Relaxed structures: GaSe on phosphorene

In the stack, the two sheets are strained by up to about 3% to share a cell.

The stack (Ga24P40Se24), relaxed in r2SCAN+rVV10:
88
Lattice="11.2621 0 0 3.8318 13.1669 0 0 0 24.3349" pbc="T T F"
P 5.29 0.226 6.979
P 10.922 0.226 7.001
P 5.038 2.398 6.97
P 10.674 2.397 6.997
P 1.551 2.859 7.001
P 7.179 2.861 6.963
P 6.929 5.035 6.97
P 12.565 5.031 6.997
P 3.442 5.495 7
P 9.072 5.495 6.966
P 3.193 7.666 7.002
P 8.822 7.667 6.984
P 5.333 8.129 7.009
P 10.964 8.126 6.993
P 5.087 10.301 7.007
P 10.719 10.299 7.005
P 7.229 10.76 7
P 12.861 10.757 7.006
P 6.98 12.932 6.989
P 12.614 12.928 7.003
P 2.483 0.228 9.084
P 8.098 0.234 9.088
P 2.232 2.402 9.091
P 7.839 2.408 9.056
P 4.38 2.857 9.066
P 9.984 2.864 9.081
P 4.125 5.03 9.088
P 9.733 5.035 9.059
P 6.273 5.483 9.068
P 11.88 5.486 9.085
P 6.015 7.658 9.097
P 11.632 7.659 9.085
P 2.516 8.117 9.096
P 8.161 8.118 9.083
P 7.903 10.297 9.094
P 13.534 10.295 9.101
P 4.416 10.764 9.101
P 10.045 10.766 9.097
P 4.167 12.94 9.096
P 9.786 12.944 9.075
Se 4.076 2.36 12.594
Se 7.84 2.36 12.598
Se 11.592 2.361 12.576
Se 2.225 5.656 12.577
Se 5.973 5.658 12.597
Se 9.736 5.659 12.593
Se 4.12 8.946 12.576
Se 7.872 8.949 12.593
Se 11.632 8.95 12.582
Se 6.013 12.233 12.583
Se 9.772 12.234 12.594
Se 13.528 12.236 12.575
Ga 0.311 0.179 13.736
Ga 4.063 0.174 13.739
Ga 7.831 0.172 13.741
Ga 2.203 3.474 13.739
Ga 5.962 3.47 13.74
Ga 9.728 3.469 13.741
Ga 4.097 6.768 13.74
Ga 7.862 6.765 13.742
Ga 11.622 6.766 13.74
Ga 5.994 10.054 13.74
Ga 9.763 10.051 13.742
Ga 13.514 10.056 13.737
Ga 0.313 0.179 16.174
Ga 4.068 0.177 16.176
Ga 7.824 0.177 16.177
Ga 2.208 3.474 16.175
Ga 5.965 3.471 16.176
Ga 9.721 3.471 16.177
Ga 4.104 6.765 16.176
Ga 7.862 6.762 16.177
Ga 11.618 6.764 16.176
Ga 6.002 10.054 16.176
Ga 9.759 10.052 16.177
Ga 13.513 10.054 16.175
Se 4.082 2.362 17.323
Se 7.836 2.362 17.324
Se 11.59 2.362 17.328
Se 2.224 5.654 17.33
Se 5.978 5.654 17.324
Se 9.733 5.655 17.326
Se 4.121 8.946 17.33
Se 7.874 8.945 17.326
Se 11.63 8.946 17.328
Se 6.017 12.237 17.326
Se 9.771 12.236 17.325
Se 13.526 12.237 17.328
